Relaxed structures from a DFT study of these cases:
- bulk polar (Pca21) Hf0.5Zr0.5O2; ordered alloy, stress-free
- bulk rutile RuO2; stress-free
- a shorted capacitor of polar (Pca21) Hf0.5Zr0.5O2 (001) between O-ended RuO2(100) electrodes; 8 cation planes thick, ordered alloy, rutile RuO2 strained to fit the film, abrupt single-domain model

They can include metastable forms, forms that only their symmetry keeps from distorting, and reference structures, such as a clean host or a free molecule. Many lattices were held, and may come from another functional. Learned potentials proposed many of the starting structures, and made any amorphous part.

A periodic stack of film and electrode (24 Hf, 156 O, 30 Ru and 24 Zr atoms), relaxed in r2SCAN+rVV10 with its third lattice vector free:
234
Lattice="5.2453 0 0 0.0046 15.1053 0 -2.0072 0.6089 32.321" pbc="T T T"
O 3.604 1.106 0.768
O 0.942 1.399 0.822
O 0.888 6.427 0.81
O 4.115 8.673 0.935
O 4.042 11.212 0.852
O 1.44 11.287 0.893
O 1.475 13.884 0.941
O 4.005 3.657 1.044
O 1.36 3.907 1.186
O 3.586 6.164 1.173
O 4.156 13.729 1.22
O 1.454 8.772 1.311
Zr 2.832 10.09 2.228
Hf 0.231 12.39 2.235
Zr 2.656 15.134 2.295
Hf 0.013 2.533 2.355
Hf -0.064 7.47 2.406
Zr 2.622 4.916 2.51
O 4.342 0.991 3.282
O 1.682 1.465 3.299
O 1.605 6.433 3.332
O 1.783 11.431 3.341
O 4.414 11.101 3.352
O 4.261 6.049 3.532
O 3.508 8.671 3.578
O 0.802 13.79 3.62
O 3.616 3.553 3.693
O 0.944 3.829 3.729
O 0.803 8.723 3.803
O 3.374 13.858 3.758
Zr 2.284 7.564 4.918
Hf 4.871 14.917 4.9
Zr 2.276 2.499 4.991
Hf 4.913 4.872 5.039
Hf 4.916 9.916 4.982
Zr 2.282 12.609 4.958
O 3.205 0.892 5.837
O 0.55 1.432 5.814
O 3.2 10.96 5.797
O 3.189 5.921 5.87
O 0.61 6.434 5.922
O 0.592 11.506 5.864
O 3.889 8.552 6.208
O 1.226 13.944 6.236
O 3.867 3.525 6.279
O 1.24 3.815 6.281
O 1.254 8.873 6.272
O 3.877 13.589 6.26
Hf -0.054 2.48 7.493
Zr 2.546 4.911 7.51
Hf -0.047 7.557 7.504
Zr 2.571 9.957 7.475
Hf -0.026 12.594 7.497
Zr 2.581 14.953 7.495
O 1.669 1.478 8.333
O 4.331 10.975 8.321
O 4.278 0.913 8.413
O 4.265 5.972 8.418
O 1.636 6.502 8.403
O 1.688 11.586 8.355
O 3.577 3.566 8.827
O 0.93 3.835 8.809
O 3.601 8.6 8.761
O 0.972 8.9 8.8
O 3.615 13.623 8.83
O 0.968 13.949 8.827
Zr 2.263 2.492 10.036
Hf -0.376 4.861 10.042
Zr 2.287 7.556 10.03
Hf -0.348 9.934 10.01
Zr 2.25 12.622 10.063
Hf -0.377 14.937 10.079
O 3.148 10.931 10.77
O 3.162 0.873 10.945
O 0.521 1.469 10.885
O 0.559 6.448 10.924
O 0.54 11.543 10.926
O 3.206 5.954 10.965
O 1.23 3.833 11.336
O 3.879 8.59 11.281
O 1.212 8.863 11.331
O 3.855 3.55 11.393
O 3.86 13.593 11.408
O 1.219 13.962 11.404
Hf -0.099 7.51 12.534
Zr 2.538 9.979 12.475
Hf -0.057 2.499 12.57
Zr 2.513 4.886 12.585
Hf 0.008 12.629 12.638
Zr 2.616 14.955 12.667
O 4.317 10.948 13.322
O 1.673 1.525 13.427
O 1.614 6.516 13.399
O 1.766 11.651 13.355
O 4.35 0.886 13.488
O 4.192 6.022 13.61
O 3.535 8.592 13.756
O 0.874 3.889 13.868
O 0.943 8.857 13.873
O 3.531 3.57 13.976
O 3.701 13.573 13.987
O 1.038 14.008 13.991
Hf -0.465 9.829 14.967
Zr 2.223 7.554 15.079
Zr 2.163 2.534 15.154
Hf -0.519 4.829 15.207
Zr 2.236 12.637 15.193
Hf -0.419 14.934 15.264
O 0.633 11.383 15.659
O 3.14 0.895 15.827
O 0.801 6.287 16.002
O 3.382 11.123 16.103
O 3.656 8.671 16.243
O 0.886 3.751 16.32
O 3.39 6.144 16.318
O 0.692 1.229 16.354
O 1.008 8.795 16.477
O 0.974 13.752 16.549
O 3.595 3.587 16.6
O 3.647 13.696 16.576
Hf -0.339 12.182 17.232
Hf -0.355 7.446 17.492
Zr 2.044 5.028 17.573
Zr 2.25 15.155 17.627
Hf -0.16 2.588 17.799
Zr 2.404 9.78 17.766
O 1.333 11.498 18.199
O 3.804 1.026 18.355
O 0.184 5.699 18.401
O 1.644 3.232 18.608
O 3.306 8.106 18.611
O 3.978 11.168 18.652
O 0.542 8.256 19.127
O 2.663 13.655 19.117
O 0.935 0.553 19.164
O 2.555 5.656 19.4
O -0.93 3.228 19.512
O 2.409 9.91 19.859
Ru 2.505 11.836 19.894
Ru 0.849 6.424 20.237
Ru 1.071 13.896 20.234
Ru -0.756 1.339 20.259
Ru 2.631 3.844 20.301
Ru -1.1 8.909 20.299
O 0.929 12.131 21.042
O -0.621 14.622 21
O 2.845 2.049 21.062
O 1.021 4.638 21.066
O -0.784 7.117 21.058
O 3.594 12.15 21.521
O 0.265 9.591 21.581
O 0.205 2.078 21.716
O 3.639 4.587 21.733
O 1.843 7.104 21.717
O 1.982 14.687 21.701
O 3.207 9.492 21.874
Ru 1.815 1.335 22.537
Ru -0.068 11.347 22.511
Ru 3.55 13.87 22.484
Ru 0.045 3.865 22.551
Ru 3.47 6.352 22.588
Ru 1.696 8.848 22.595
O 3.441 0.553 23.369
O 1.683 3.111 23.401
O -0.136 5.625 23.437
O 1.498 10.636 23.445
O -0.143 13.113 23.379
O 3.26 7.985 23.65
O 2.498 13.123 23.95
O 0.792 0.549 23.971
O -0.943 3.097 24.018
O -1.057 10.597 24.005
O 2.484 5.594 24.056
O 0.68 8.078 24.061
Ru -0.797 1.302 24.833
Ru 0.889 13.87 24.818
Ru 2.691 3.841 24.885
Ru 0.889 6.336 24.945
Ru -0.909 8.843 24.95
Ru 2.587 11.352 24.861
O 2.861 2.065 25.679
O 0.99 12.117 25.731
O -0.708 14.612 25.681
O 1.07 4.566 25.776
O -0.703 7.068 25.839
O 2.721 9.593 25.787
O 1.917 14.67 26.222
O 0.233 2.063 26.281
O 3.593 12.093 26.307
O -1.548 4.534 26.395
O 1.913 7.042 26.43
O 0.12 9.583 26.387
Ru 1.868 1.346 27.099
Ru 3.456 13.882 27.129
Ru 0.081 3.79 27.241
Ru -0.049 11.369 27.203
Ru 3.531 6.286 27.303
Ru 1.717 8.824 27.282
O 3.424 0.531 27.982
O -0.245 13.156 28.009
O 1.707 3.065 28.11
O 3.333 8.074 28.147
O 1.558 10.626 28.099
O -0.088 5.529 28.184
O 0.853 0.576 28.466
O -0.951 2.929 28.638
O 2.339 13.222 28.607
O 0.691 8.075 28.742
O -1.11 10.648 28.668
O 2.558 5.498 28.778
Ru 0.699 14.03 29.445
Ru -0.721 1.108 29.473
Ru -0.924 8.881 29.547
Ru 2.545 11.493 29.502
Ru 2.789 3.689 29.587
Ru 0.952 6.306 29.594
O 3.009 1.852 30.426
O 2.677 9.709 30.439
O 0.871 12.294 30.356
O -0.92 14.595 30.538
O -0.593 7.124 30.582
O 0.399 1.898 30.73
O 1.36 4.61 30.749
O -1.281 4.291 31.042
O 1.99 7.099 31.046
O -1.784 12.138 30.951
O 1.68 14.66 31.067
O -0.098 9.694 31.152
Zr 0.405 3.275 32.156
Hf 2.994 5.668 32.172
Hf -1.76 10.458 32.211
Hf 3.104 15.649 32.177
Zr 0.502 8.028 32.258
Zr 0.822 13.233 32.254
